Relaxed structures from a DFT study of these cases:
- tricarbonyl(trimethylenemethane)ruthenium adsorbed on a full inhibitor layer of benzenethiol (bound by PhSH → C6H5S* + ½ H2; 2.8 per nm²) on bare TiN(100)
- the reaction Ru(tmm)(CO)3 → Ru(tmm)(CO)2* + CO* (Ru(tmm)(CO)3 = tricarbonyl(trimethylenemethane)ruthenium) at a full inhibitor layer of benzenethiol (bound by PhSH → C6H5S* + ½ H2; 2.8 per nm²) on bare TiN(100)
- the reaction [C6H5S]* + Ru(tmm)(CO)3 → [C6H5S]Ru(tmm)(CO)2* + CO (Ru(tmm)(CO)3 = tricarbonyl(trimethylenemethane)ruthenium) at a full inhibitor layer of benzenethiol (bound by PhSH → C6H5S* + ½ H2; 2.8 per nm²) on bare TiN(100)
- tricarbonyl(trimethylenemethane)ruthenium adsorbed on a full inhibitor layer of benzenethiol (bound by PhSH → C6H5S* + ½ H2; 2.8 per nm²), less one molecule per cell, on bare TiN(100)
- the reaction Ru(tmm)(CO)3 → Ru(tmm)(CO)2* + CO* (Ru(tmm)(CO)3 = tricarbonyl(trimethylenemethane)ruthenium) at a full inhibitor layer of benzenethiol (bound by PhSH → C6H5S* + ½ H2; 2.8 per nm²), less one molecule per cell, on bare TiN(100)
- the reaction [C6H5S]* + Ru(tmm)(CO)3 → [C6H5S]Ru(tmm)(CO)2* + CO (Ru(tmm)(CO)3 = tricarbonyl(trimethylenemethane)ruthenium) at a full inhibitor layer of benzenethiol (bound by PhSH → C6H5S* + ½ H2; 2.8 per nm²), less one molecule per cell, on bare TiN(100)

They can include metastable forms and reference structures, such as a clean host or a free molecule. Learned potentials proposed many of the starting structures, and made any amorphous part.

A slab (C37H31N80O3RuS5Ti80), relaxed in r2SCAN+rVV10 with the first 80 atoms held:
237
Lattice="13.3585 0 0 0 13.3585 0 0 0 27.5" pbc="T T F"
N 0 0 6
N 6.679 0 6
Ti 4.676 0.668 6
Ti 11.355 0.668 6
N 2.672 1.336 6
N 9.351 1.336 6
Ti 0.668 2.004 6
Ti 7.347 2.004 6
N 5.343 2.672 6
N 12.023 2.672 6
Ti 3.34 3.34 6
Ti 10.019 3.34 6
N 1.336 4.008 6
N 8.015 4.008 6
Ti 6.011 4.676 6
Ti 12.691 4.676 6
N 4.008 5.343 6
N 10.687 5.343 6
Ti 2.004 6.011 6
Ti 8.683 6.011 6
N 0 6.679 6
N 6.679 6.679 6
Ti 4.676 7.347 6
Ti 11.355 7.347 6
N 2.672 8.015 6
N 9.351 8.015 6
Ti 0.668 8.683 6
Ti 7.347 8.683 6
N 5.343 9.351 6
N 12.023 9.351 6
Ti 3.34 10.019 6
Ti 10.019 10.019 6
N 1.336 10.687 6
N 8.015 10.687 6
Ti 6.011 11.355 6
Ti 12.691 11.355 6
N 4.008 12.023 6
N 10.687 12.023 6
Ti 2.004 12.691 6
Ti 8.683 12.691 6
Ti 0 0 8.112
Ti 6.679 0 8.112
N 4.676 0.668 8.112
N 11.355 0.668 8.112
Ti 2.672 1.336 8.112
Ti 9.351 1.336 8.112
N 0.668 2.004 8.112
N 7.347 2.004 8.112
Ti 5.343 2.672 8.112
Ti 12.023 2.672 8.112
N 3.34 3.34 8.112
N 10.019 3.34 8.112
Ti 1.336 4.008 8.112
Ti 8.015 4.008 8.112
N 6.011 4.676 8.112
N 12.691 4.676 8.112
Ti 4.008 5.343 8.112
Ti 10.687 5.343 8.112
N 2.004 6.011 8.112
N 8.683 6.011 8.112
Ti 0 6.679 8.112
Ti 6.679 6.679 8.112
N 4.676 7.347 8.112
N 11.355 7.347 8.112
Ti 2.672 8.015 8.112
Ti 9.351 8.015 8.112
N 0.668 8.683 8.112
N 7.347 8.683 8.112
Ti 5.343 9.351 8.112
Ti 12.023 9.351 8.112
N 3.34 10.019 8.112
N 10.019 10.019 8.112
Ti 1.336 10.687 8.112
Ti 8.015 10.687 8.112
N 6.011 11.355 8.112
N 12.691 11.355 8.112
Ti 4.008 12.023 8.112
Ti 10.687 12.023 8.112
N 2.004 12.691 8.112
N 8.683 12.691 8.112
Ti 11.334 0.639 10.241
Ti 4.669 0.659 10.229
N 2.672 1.336 10.249
Ti 0.676 2.009 10.225
Ti 7.355 1.993 10.234
N 5.345 2.671 10.242
N 12.02 2.665 10.243
Ti 3.34 3.37 10.219
Ti 10.019 3.363 10.221
N 1.328 4.009 10.242
N 8.009 4.004 10.247
Ti 6.003 4.685 10.224
Ti 12.678 4.685 10.223
Ti 2.012 5.995 10.223
Ti 8.698 5.992 10.23
N 0.002 6.691 10.249
N 6.682 6.68 10.244
Ti 4.661 7.327 10.231
Ti 11.342 7.332 10.229
N 2.668 8.018 10.248
N 9.353 8.02 10.248
Ti 0.672 8.719 10.246
Ti 7.352 8.684 10.221
N 5.341 9.343 10.242
N 12.022 9.347 10.246
Ti 3.343 10.036 10.232
Ti 10.039 10.052 10.246
N 8.02 10.682 10.245
Ti 6.014 11.361 10.206
Ti 12.695 11.352 10.23
Ti 2.001 12.66 10.235
Ti 8.677 12.68 10.245
N 0.001 0.003 10.253
N 6.678 0 10.265
N 9.35 1.335 10.258
N 4.008 5.346 10.252
N 10.688 5.344 10.254
N 1.34 10.687 10.26
N 4.009 12.026 10.269
N 10.687 12.024 10.266
Ti 5.355 2.679 12.234
Ti 12.029 2.678 12.235
Ti 6.672 6.683 12.236
Ti 13.35 6.688 12.236
Ti 2.67 8.007 12.248
Ti 9.352 8.003 12.248
N 6.033 11.304 12.192
N 4.66 0.712 12.315
Ti 9.329 1.338 12.281
Ti 2.664 1.353 12.269
N 0.666 2.007 12.332
N 3.341 3.339 12.279
N 10.02 3.329 12.281
Ti 1.326 4.006 12.279
Ti 8.013 4.01 12.289
N 6.019 4.678 12.329
N 12.702 4.679 12.326
N 1.981 6.023 12.331
N 8.667 6.022 12.344
N 7.346 8.673 12.324
Ti 5.349 9.337 12.27
Ti 12.012 9.36 12.273
N 3.36 10.007 12.329
Ti 8.025 10.665 12.284
N 12.702 11.349 12.278
N 2.016 12.717 12.339
Ti 6.648 13.347 12.349
Ti -0.001 13.356 12.261
N 11.358 0.693 12.356
N 7.34 2 12.364
Ti 4.002 5.338 12.408
Ti 10.687 5.339 12.415
N 4.671 7.345 12.372
N 11.355 7.35 12.371
N 0.671 8.681 12.391
N 10.018 10.016 12.378
Ti 4.036 12.05 12.358
N 8.671 12.69 12.366
Ti 1.376 10.685 12.45
Ti 10.695 12.043 12.45
H 12.475 9.847 14.389
S 5.449 12.523 14.607
H 2.37 8.366 14.8
S 1.562 11.227 14.81
S 10.627 5.041 14.865
S 3.858 5.124 14.871
C 6.126 10.934 14.918
H 8.206 11.554 14.937
S 11.068 12.377 14.855
C 2.707 3.799 15.031
C 9.334 3.862 15.028
H 0.962 5.057 15.049
H 7.765 5.323 14.969
C 5.263 9.829 15.048
H 4.192 10 15.029
C 7.517 10.713 14.993
H 4.211 2.248 15.135
C 3.146 2.462 15.144
C 1.325 4.035 15.077
C 7.993 4.268 15.064
H 10.636 2.138 15.188
C 9.608 2.489 15.207
C 11.776 9.707 15.217
C 2.243 1.42 15.332
C 0.423 2.985 15.298
C 5.772 8.559 15.335
H 9.078 9.284 15.347
C 8.009 9.431 15.261
H 2.608 0.403 15.44
C 0.871 1.679 15.428
H 12.726 3.233 15.382
C 6.976 3.364 15.392
C 8.588 1.593 15.508
H 5.963 3.744 15.479
H 12.253 7.631 15.491
H 5.079 7.737 15.492
C 7.145 8.358 15.454
H 0.177 0.861 15.594
C 7.271 2.035 15.637
H 8.846 0.552 15.674
H 7.545 7.386 15.719
C 11.12 10.842 15.717
C 1.974 8.638 15.778
H 6.493 1.335 15.914
C 11.731 8.494 15.891
C 1.514 9.94 16.005
H 2.337 6.693 16.584
C 1.963 7.689 16.79
C 10.498 10.741 16.967
C 11.055 8.394 17.102
O 13.081 5.471 17.298
C 1.041 10.262 17.283
H 10.014 11.617 17.385
H 0.673 11.265 17.467
H 11.01 7.447 17.623
C 10.469 9.531 17.649
H 11.869 1.928 17.66
H 10.055 1.845 17.951
C 12.3 5.004 17.992
O 8.493 5.314 17.976
C 1.488 8.022 18.053
C 11.031 2.139 18.315
C 1.027 9.312 18.293
C 9.464 4.898 18.415
H 9.967 9.473 18.608
H 1.476 7.28 18.842
Ru 11.066 4.205 19.207
H 0.648 9.581 19.272
H 0.022 2.564 19.501
C 11.255 2.196 19.725
C 12.511 2.755 20.118
H 9.138 2.332 20.181
C 10.131 2.626 20.498
C 11.215 5.559 20.543
H 12.701 2.927 21.17
O 11.312 6.349 21.366
H 10.262 2.797 21.559

A slab (C37H31N80O3RuS5Ti80), relaxed in r2SCAN+rVV10 with the first 80 atoms held:
237
Lattice="13.3585 0 0 0 13.3585 0 0 0 27.5" pbc="T T F"
N 0 0 6
N 6.679 0 6
Ti 4.676 0.668 6
Ti 11.355 0.668 6
N 2.672 1.336 6
N 9.351 1.336 6
Ti 0.668 2.004 6
Ti 7.347 2.004 6
N 5.343 2.672 6
N 12.023 2.672 6
Ti 3.34 3.34 6
Ti 10.019 3.34 6
N 1.336 4.008 6
N 8.015 4.008 6
Ti 6.011 4.676 6
Ti 12.691 4.676 6
N 4.008 5.343 6
N 10.687 5.343 6
Ti 2.004 6.011 6
Ti 8.683 6.011 6
N 0 6.679 6
N 6.679 6.679 6
Ti 4.676 7.347 6
Ti 11.355 7.347 6
N 2.672 8.015 6
N 9.351 8.015 6
Ti 0.668 8.683 6
Ti 7.347 8.683 6
N 5.343 9.351 6
N 12.023 9.351 6
Ti 3.34 10.019 6
Ti 10.019 10.019 6
N 1.336 10.687 6
N 8.015 10.687 6
Ti 6.011 11.355 6
Ti 12.691 11.355 6
N 4.008 12.023 6
N 10.687 12.023 6
Ti 2.004 12.691 6
Ti 8.683 12.691 6
Ti 0 0 8.112
Ti 6.679 0 8.112
N 4.676 0.668 8.112
N 11.355 0.668 8.112
Ti 2.672 1.336 8.112
Ti 9.351 1.336 8.112
N 0.668 2.004 8.112
N 7.347 2.004 8.112
Ti 5.343 2.672 8.112
Ti 12.023 2.672 8.112
N 3.34 3.34 8.112
N 10.019 3.34 8.112
Ti 1.336 4.008 8.112
Ti 8.015 4.008 8.112
N 6.011 4.676 8.112
N 12.691 4.676 8.112
Ti 4.008 5.343 8.112
Ti 10.687 5.343 8.112
N 2.004 6.011 8.112
N 8.683 6.011 8.112
Ti 0 6.679 8.112
Ti 6.679 6.679 8.112
N 4.676 7.347 8.112
N 11.355 7.347 8.112
Ti 2.672 8.015 8.112
Ti 9.351 8.015 8.112
N 0.668 8.683 8.112
N 7.347 8.683 8.112
Ti 5.343 9.351 8.112
Ti 12.023 9.351 8.112
N 3.34 10.019 8.112
N 10.019 10.019 8.112
Ti 1.336 10.687 8.112
Ti 8.015 10.687 8.112
N 6.011 11.355 8.112
N 12.691 11.355 8.112
Ti 4.008 12.023 8.112
Ti 10.687 12.023 8.112
N 2.004 12.691 8.112
N 8.683 12.691 8.112
Ti 11.335 0.641 10.242
Ti 4.669 0.66 10.229
N 2.672 1.336 10.249
Ti 0.676 2.008 10.225
Ti 7.354 1.993 10.235
N 5.345 2.671 10.241
N 12.02 2.665 10.243
Ti 3.34 3.369 10.219
Ti 10.019 3.362 10.221
N 1.328 4.009 10.242
N 8.008 4.004 10.248
Ti 6.003 4.686 10.225
Ti 12.678 4.685 10.224
Ti 2.013 5.996 10.222
Ti 8.698 5.993 10.231
N 0.003 6.691 10.249
N 6.683 6.68 10.244
Ti 4.661 7.326 10.232
Ti 11.341 7.332 10.23
N 2.668 8.018 10.247
N 9.353 8.02 10.248
Ti 0.673 8.72 10.246
Ti 7.352 8.684 10.221
N 5.341 9.343 10.242
N 12.022 9.347 10.246
Ti 3.343 10.036 10.232
Ti 10.038 10.051 10.246
N 8.02 10.683 10.245
Ti 6.015 11.361 10.205
Ti 12.695 11.353 10.23
Ti 2.002 12.66 10.236
Ti 8.677 12.681 10.245
N 0.001 0.002 10.253
N 6.678 0 10.265
N 9.35 1.336 10.258
N 4.008 5.345 10.252
N 10.688 5.344 10.255
N 1.34 10.687 10.26
N 4.01 12.026 10.268
N 10.687 12.024 10.265
Ti 5.355 2.68 12.233
Ti 12.029 2.678 12.236
Ti 6.671 6.684 12.237
Ti 13.35 6.687 12.235
Ti 2.67 8.007 12.247
Ti 9.353 8.003 12.249
N 6.033 11.304 12.193
N 4.66 0.712 12.313
Ti 9.329 1.338 12.282
Ti 2.663 1.353 12.272
N 0.666 2.008 12.332
N 3.341 3.34 12.278
N 10.019 3.33 12.282
Ti 1.326 4.006 12.277
Ti 8.013 4.011 12.288
N 6.019 4.678 12.331
N 12.703 4.679 12.326
N 1.981 6.023 12.331
N 8.668 6.022 12.348
N 7.346 8.673 12.324
Ti 5.348 9.338 12.27
Ti 12.013 9.361 12.271
N 3.36 10.007 12.328
Ti 8.024 10.666 12.283
N 12.703 11.349 12.279
N 2.016 12.715 12.343
Ti 6.648 13.345 12.349
Ti -0.001 13.356 12.261
N 11.358 0.693 12.356
N 7.34 2.001 12.364
Ti 4.001 5.337 12.41
Ti 10.687 5.338 12.415
N 4.671 7.344 12.372
N 11.355 7.35 12.371
N 0.671 8.681 12.39
N 10.018 10.017 12.377
Ti 4.036 12.05 12.356
Ti 10.694 12.042 12.448
N 8.67 12.69 12.367
Ti 1.375 10.685 12.452
H 12.469 9.851 14.379
S 5.444 12.528 14.606
H 2.334 8.324 14.796
S 1.567 11.203 14.818
S 10.653 5.021 14.867
S 3.847 5.122 14.874
C 6.117 10.937 14.918
H 8.198 11.553 14.942
S 11.064 12.377 14.852
C 2.703 3.79 15.032
C 9.353 3.85 15.038
H 7.795 5.323 14.985
C 5.25 9.834 15.045
H 4.179 10.008 15.024
C 7.506 10.713 14.995
H 4.221 2.251 15.105
C 3.154 2.455 15.125
C 1.32 4.014 15.097
C 8.015 4.266 15.079
H 0.946 5.033 15.087
H 10.641 2.114 15.184
C 9.617 2.474 15.206
C 11.768 9.707 15.204
C 2.262 1.403 15.309
C 0.429 2.954 15.314
C 5.756 8.561 15.325
H 9.064 9.279 15.346
C 7.995 9.429 15.259
H 2.637 0.388 15.406
C 0.889 1.651 15.422
H 12.732 3.192 15.412
C 6.991 3.369 15.403
C 7.128 8.357 15.443
C 8.59 1.583 15.5
H 5.98 3.755 15.491
H 12.248 7.631 15.472
H 5.061 7.741 15.478
H 0.203 0.825 15.589
C 7.276 2.034 15.635
H 8.84 0.539 15.659
H 7.524 7.383 15.705
C 11.114 10.84 15.709
C 1.924 8.596 15.769
H 6.493 1.338 15.906
C 11.727 8.493 15.875
C 1.488 9.904 16.001
H 2.228 6.634 16.56
C 1.868 7.635 16.769
C 10.493 10.735 16.96
C 11.059 8.392 17.09
C 1.003 10.224 17.277
H 10.007 11.609 17.379
O 13.005 5.195 17.523
H 0.656 11.233 17.465
H 11.028 7.446 17.613
C 10.471 9.525 17.641
O 8.355 5.941 17.726
H 11.05 2.038 18.043
C 1.376 7.964 18.027
H 9.241 2.337 18.141
C 12.078 4.976 18.156
C 9.215 5.436 18.287
C 0.946 9.263 18.274
C 10.219 2.473 18.585
H 9.974 9.464 18.603
H 1.329 7.212 18.805
H 0.557 9.531 19.249
Ru 10.594 4.571 19.295
C 10.321 2.632 20.001
H 12.489 2.551 19.988
H 8.245 3.228 20.207
C 11.624 2.974 20.483
C 10.887 6.019 20.506
C 9.244 3.355 20.605
O 11.062 6.87 21.251
H 11.745 3.218 21.531
H 9.309 3.607 21.656

A slab (C37H31N80O3RuS5Ti80), relaxed in r2SCAN+rVV10 with the first 80 atoms held:
237
Lattice="13.3585 0 0 0 13.3585 0 0 0 27.5" pbc="T T F"
N 0 0 6
N 6.679 0 6
Ti 4.676 0.668 6
Ti 11.355 0.668 6
N 2.672 1.336 6
N 9.351 1.336 6
Ti 0.668 2.004 6
Ti 7.347 2.004 6
N 5.343 2.672 6
N 12.023 2.672 6
Ti 3.34 3.34 6
Ti 10.019 3.34 6
N 1.336 4.008 6
N 8.015 4.008 6
Ti 6.011 4.676 6
Ti 12.691 4.676 6
N 4.008 5.343 6
N 10.687 5.343 6
Ti 2.004 6.011 6
Ti 8.683 6.011 6
N 0 6.679 6
N 6.679 6.679 6
Ti 4.676 7.347 6
Ti 11.355 7.347 6
N 2.672 8.015 6
N 9.351 8.015 6
Ti 0.668 8.683 6
Ti 7.347 8.683 6
N 5.343 9.351 6
N 12.023 9.351 6
Ti 3.34 10.019 6
Ti 10.019 10.019 6
N 1.336 10.687 6
N 8.015 10.687 6
Ti 6.011 11.355 6
Ti 12.691 11.355 6
N 4.008 12.023 6
N 10.687 12.023 6
Ti 2.004 12.691 6
Ti 8.683 12.691 6
Ti 0 0 8.112
Ti 6.679 0 8.112
N 4.676 0.668 8.112
N 11.355 0.668 8.112
Ti 2.672 1.336 8.112
Ti 9.351 1.336 8.112
N 0.668 2.004 8.112
N 7.347 2.004 8.112
Ti 5.343 2.672 8.112
Ti 12.023 2.672 8.112
N 3.34 3.34 8.112
N 10.019 3.34 8.112
Ti 1.336 4.008 8.112
Ti 8.015 4.008 8.112
N 6.011 4.676 8.112
N 12.691 4.676 8.112
Ti 4.008 5.343 8.112
Ti 10.687 5.343 8.112
N 2.004 6.011 8.112
N 8.683 6.011 8.112
Ti 0 6.679 8.112
Ti 6.679 6.679 8.112
N 4.676 7.347 8.112
N 11.355 7.347 8.112
Ti 2.672 8.015 8.112
Ti 9.351 8.015 8.112
N 0.668 8.683 8.112
N 7.347 8.683 8.112
Ti 5.343 9.351 8.112
Ti 12.023 9.351 8.112
N 3.34 10.019 8.112
N 10.019 10.019 8.112
Ti 1.336 10.687 8.112
Ti 8.015 10.687 8.112
N 6.011 11.355 8.112
N 12.691 11.355 8.112
Ti 4.008 12.023 8.112
Ti 10.687 12.023 8.112
N 2.004 12.691 8.112
N 8.683 12.691 8.112
Ti 4.667 0.633 10.229
Ti 11.34 0.651 10.204
N 2.668 1.347 10.241
N 9.34 1.334 10.245
Ti 0.65 1.992 10.226
Ti 7.335 1.993 10.222
N 5.336 2.666 10.245
N 12.016 2.678 10.24
Ti 3.351 3.381 10.222
Ti 10.012 3.356 10.218
N 1.327 4.007 10.24
N 8.009 4.006 10.242
Ti 6.01 4.683 10.223
Ti 12.686 4.713 10.242
N 4.008 5.346 10.247
Ti 1.997 6.01 10.234
Ti 8.702 6.01 10.249
N 0.003 6.688 10.213
N 6.688 6.681 10.247
Ti 4.665 7.318 10.227
Ti 7.372 8.682 10.235
Ti 3.353 10.049 10.231
Ti 10.036 10.025 10.247
Ti 5.999 11.363 10.212
Ti 12.707 11.367 10.227
Ti 2.004 12.678 10.208
N 13.352 0.003 10.264
N 10.687 5.342 10.26
Ti 11.356 7.327 10.253
N 2.677 8.022 10.256
N 9.363 8.015 10.264
Ti 0.673 8.674 10.262
N 5.351 9.34 10.251
N 12.033 9.349 10.257
N 1.344 10.681 10.26
N 8.021 10.681 10.255
N 4.003 12.022 10.287
N 10.687 12.019 10.266
Ti 8.672 12.677 10.253
N 6.674 13.354 10.255
N 11.325 0.721 12.239
Ti 2.65 1.351 12.22
Ti 5.349 2.681 12.24
Ti 12.023 2.686 12.239
Ti 1.329 4.003 12.238
Ti 6.682 6.679 12.24
N 6.021 11.299 12.207
N 1.986 12.748 12.225
N 4.629 0.701 12.32
Ti 9.316 1.334 12.252
N 3.34 3.339 12.346
N 10.003 3.316 12.282
Ti 8.002 3.987 12.284
N 6.013 4.674 12.319
N 12.691 4.653 12.337
N 2.008 6.003 12.306
Ti 13.345 6.681 12.321
N 4.693 7.357 12.343
Ti 2.689 8.008 12.257
Ti 9.386 8.002 12.341
Ti 5.369 9.354 12.269
Ti 12.046 9.371 12.26
N 3.382 9.993 12.323
Ti 8.046 10.675 12.276
N 12.725 11.321 12.289
Ti 6.649 13.342 12.338
Ti 13.309 13.356 12.348
N 0.654 2.008 12.396
N 7.328 1.987 12.351
Ti 3.997 5.342 12.422
Ti 10.67 5.307 12.371
N 8.678 6.007 12.363
N 11.36 7.344 12.356
N 0.695 8.712 12.391
N 7.362 8.678 12.368
N 10.039 10.03 12.388
Ti 1.366 10.699 12.366
Ti 10.699 12.047 12.371
N 8.676 12.689 12.402
Ti 3.99 12.037 12.588
H 2.258 3.449 14.343
C 0.325 6.644 14.441
O 9.721 7.925 14.595
S 2.182 11.733 14.553
S 5.559 12.622 14.557
S 11.735 12.95 14.567
H 7.849 5.196 14.657
S 4.034 5.767 14.849
H 4.577 9.91 14.764
H 11.271 10.075 14.798
C 7.907 4.134 14.87
S 10.658 4.496 14.919
C 9.167 3.543 15.031
C 6.34 11.123 15.028
H 5.792 3.957 15.146
H 1.823 8.896 15.071
C 5.615 9.921 15.08
C 6.744 3.435 15.206
H 8.275 12.022 15.349
C 9.236 2.2 15.427
C 2.276 3.659 15.407
O 0.729 6.642 15.5
C 9.998 7.279 15.538
C 7.675 11.126 15.455
H 10.203 1.725 15.55
C 11.892 10.399 15.632
C 6.826 2.14 15.688
C 6.15 8.804 15.715
C 8.072 1.523 15.773
H 5.551 7.903 15.802
C 12.231 11.75 15.752
H 0.873 2.106 15.856
C 3.129 4.664 15.88
C 2.354 9.33 15.912
C 2.622 10.699 15.907
H 5.935 1.613 15.999
C 8.195 10.01 16.1
H 8.143 0.511 16.151
C 1.525 2.871 16.268
C 7.419 8.871 16.272
H 11.989 8.451 16.51
H 9.21 10.04 16.481
C 12.265 9.492 16.616
Ru 10.236 5.986 16.849
H 7.818 8.035 16.825
C 12.947 12.168 16.879
H 2.528 7.481 16.977
C 2.737 8.543 16.989
C 3.264 11.276 17.009
H 3.467 12.341 17.006
H 13.222 13.213 16.971
H 12.953 5.09 17.21
C 8.41 5.744 17.185
C 3.231 4.826 17.27
O 7.322 5.628 17.545
C 1.616 3.063 17.641
C 12.391 5.927 17.607
H 12.897 6.884 17.616
H 3.911 5.574 17.663
C 12.966 9.918 17.737
C 13.303 11.261 17.865
H 11.21 3.59 18.045
C 2.48 4.039 18.132
C 3.388 9.118 18.075
C 3.645 10.486 18.083
H 1.026 2.461 18.322
C 10.682 4.45 18.442
H 13.261 9.208 18.501
C 11.381 5.684 18.575
H 0.501 11.601 18.73
C 10.553 6.824 18.864
H 11.006 7.809 18.85
H 3.694 8.501 18.912
H 4.152 10.939 18.927
H 9.843 4.244 19.095
H 2.571 4.191 19.201
H 9.712 6.703 19.536

A slab (C37H31N80O3RuS5Ti80), relaxed in r2SCAN+rVV10 with the first 80 atoms held:
237
Lattice="13.3585 0 0 0 13.3585 0 0 0 27.5" pbc="T T F"
N 0 0 6
N 6.679 0 6
Ti 4.676 0.668 6
Ti 11.355 0.668 6
N 2.672 1.336 6
N 9.351 1.336 6
Ti 0.668 2.004 6
Ti 7.347 2.004 6
N 5.343 2.672 6
N 12.023 2.672 6
Ti 3.34 3.34 6
Ti 10.019 3.34 6
N 1.336 4.008 6
N 8.015 4.008 6
Ti 6.011 4.676 6
Ti 12.691 4.676 6
N 4.008 5.343 6
N 10.687 5.343 6
Ti 2.004 6.011 6
Ti 8.683 6.011 6
N 0 6.679 6
N 6.679 6.679 6
Ti 4.676 7.347 6
Ti 11.355 7.347 6
N 2.672 8.015 6
N 9.351 8.015 6
Ti 0.668 8.683 6
Ti 7.347 8.683 6
N 5.343 9.351 6
N 12.023 9.351 6
Ti 3.34 10.019 6
Ti 10.019 10.019 6
N 1.336 10.687 6
N 8.015 10.687 6
Ti 6.011 11.355 6
Ti 12.691 11.355 6
N 4.008 12.023 6
N 10.687 12.023 6
Ti 2.004 12.691 6
Ti 8.683 12.691 6
Ti 0 0 8.112
Ti 6.679 0 8.112
N 4.676 0.668 8.112
N 11.355 0.668 8.112
Ti 2.672 1.336 8.112
Ti 9.351 1.336 8.112
N 0.668 2.004 8.112
N 7.347 2.004 8.112
Ti 5.343 2.672 8.112
Ti 12.023 2.672 8.112
N 3.34 3.34 8.112
N 10.019 3.34 8.112
Ti 1.336 4.008 8.112
Ti 8.015 4.008 8.112
N 6.011 4.676 8.112
N 12.691 4.676 8.112
Ti 4.008 5.343 8.112
Ti 10.687 5.343 8.112
N 2.004 6.011 8.112
N 8.683 6.011 8.112
Ti 0 6.679 8.112
Ti 6.679 6.679 8.112
N 4.676 7.347 8.112
N 11.355 7.347 8.112
Ti 2.672 8.015 8.112
Ti 9.351 8.015 8.112
N 0.668 8.683 8.112
N 7.347 8.683 8.112
Ti 5.343 9.351 8.112
Ti 12.023 9.351 8.112
N 3.34 10.019 8.112
N 10.019 10.019 8.112
Ti 1.336 10.687 8.112
Ti 8.015 10.687 8.112
N 6.011 11.355 8.112
N 12.691 11.355 8.112
Ti 4.008 12.023 8.112
Ti 10.687 12.023 8.112
N 2.004 12.691 8.112
N 8.683 12.691 8.112
Ti 11.341 0.644 10.208
Ti 4.664 0.658 10.223
N 9.346 1.334 10.248
Ti 0.668 1.998 10.231
Ti 7.345 1.994 10.225
N 5.34 2.673 10.236
N 12.021 2.675 10.241
Ti 3.338 3.373 10.218
Ti 10.014 3.358 10.221
N 1.327 4.007 10.248
N 8.01 4.008 10.245
Ti 6.01 4.687 10.221
Ti 12.69 4.706 10.243
N 4.005 5.347 10.249
Ti 1.995 6.004 10.234
Ti 8.7 6.011 10.249
N 0.002 6.688 10.217
N 6.685 6.683 10.248
Ti 4.666 7.327 10.235
Ti 7.362 8.68 10.237
N 12.027 9.346 10.248
Ti 3.339 10.04 10.23
Ti 10.03 10.029 10.247
Ti 6.012 11.355 10.21
Ti 12.709 11.359 10.223
Ti 1.996 12.668 10.233
Ti 8.674 12.681 10.241
N -0.001 0.001 10.261
N 2.667 1.339 10.251
N 10.687 5.341 10.258
Ti 11.353 7.322 10.253
N 2.674 8.017 10.25
N 9.358 8.017 10.265
Ti 0.675 8.689 10.254
N 5.344 9.343 10.253
N 1.342 10.683 10.257
N 8.02 10.681 10.253
N 4.008 12.026 10.263
N 10.686 12.016 10.266
N 6.674 13.356 10.263
N 11.345 0.708 12.241
Ti 5.347 2.682 12.226
Ti 12.03 2.684 12.235
Ti 6.678 6.682 12.243
Ti 2.681 8.008 12.247
Ti 12.036 9.375 12.241
N 6.039 11.304 12.211
N 4.649 0.724 12.282
Ti 9.327 1.33 12.261
Ti 2.652 1.354 12.271
N 0.657 2.004 12.347
N 3.338 3.341 12.283
N 10.012 3.316 12.29
Ti 1.329 4.002 12.283
Ti 8.004 3.989 12.288
N 6.016 4.677 12.323
N 12.694 4.66 12.346
N 1.996 6.015 12.323
Ti 13.346 6.674 12.314
N 11.343 7.349 12.335
Ti 9.374 8.009 12.344
Ti 5.356 9.349 12.286
N 3.359 10.014 12.328
Ti 8.028 10.678 12.272
N 12.705 11.331 12.273
N 2.007 12.716 12.343
Ti 6.646 13.35 12.344
Ti 13.333 13.341 12.304
N 7.335 1.991 12.357
Ti 3.999 5.34 12.412
Ti 10.67 5.318 12.372
N 8.672 6.008 12.365
N 4.677 7.348 12.377
N 0.69 8.71 12.354
N 7.351 8.68 12.373
N 10.036 10.03 12.395
Ti 10.685 12.036 12.398
Ti 4.024 12.057 12.351
N 8.671 12.687 12.385
Ti 1.371 10.677 12.478
C 13.094 7.268 14.375
S 5.304 12.641 14.54
O 9.688 7.929 14.625
S 11.427 12.965 14.608
H 7.788 5.159 14.737
H 4.082 10.085 14.803
S 1.488 11.17 14.84
C 7.937 4.101 14.929
S 10.654 4.654 14.912
S 3.84 5.181 14.865
H 2.509 8.351 14.889
C 9.239 3.603 15.042
C 5.134 9.959 15.028
C 5.959 11.095 15.032
H 4.324 2.313 15.083
C 3.255 2.487 15.141
C 2.756 3.802 15.059
H 0.961 4.984 15.118
C 1.367 3.978 15.155
H 11.196 10.098 15.194
C 2.407 1.405 15.35
C 6.85 3.305 15.294
H 5.864 3.762 15.287
O 12.819 7.913 15.268
H 2.819 0.404 15.434
C 9.423 2.264 15.397
C 0.521 2.887 15.394
C 7.298 10.964 15.422
H 7.949 11.832 15.425
C 1.033 1.604 15.499
H 10.425 1.859 15.466
H 12.814 3.07 15.496
H 4.971 7.865 15.485
C 5.631 8.726 15.453
C 9.925 7.336 15.613
H 0.383 0.755 15.675
C 8.333 1.475 15.742
C 7.045 2.003 15.728
C 6.943 8.619 15.892
C 2.223 8.673 15.891
C 7.768 9.739 15.88
H 8.51 0.457 16.068
H 6.209 1.399 16.055
C 1.679 9.946 16.087
C 11.309 10.643 16.126
C 11.453 12.03 16.094
H 8.785 9.674 16.243
H 7.315 7.675 16.263
H 2.819 6.818 16.762
Ru 10.229 6.031 16.906
C 2.397 7.798 16.952
H 13.036 5.366 17.051
H 11.705 0.445 17.287
C 8.425 5.698 17.3
H 11.178 8.892 17.334
C 11.29 9.968 17.337
C 11.59 12.725 17.304
C 1.317 10.316 17.389
C 12.416 6.112 17.538
H 12.825 7.112 17.594
H 0.884 11.296 17.553
O 7.355 5.523 17.688
H 11.451 3.641 17.833
C 2.037 8.179 18.24
C 10.886 4.42 18.333
C 1.493 9.441 18.45
C 11.496 5.69 18.536
C 11.403 10.664 18.536
C 11.559 12.046 18.514
H 10.11 4.09 19.014
C 10.593 6.721 18.973
H 2.174 7.494 19.067
H 10.969 7.733 19.052
H 1.199 9.751 19.446
H 11.655 12.6 19.44
H 11.381 10.133 19.48
H 9.804 6.461 19.669
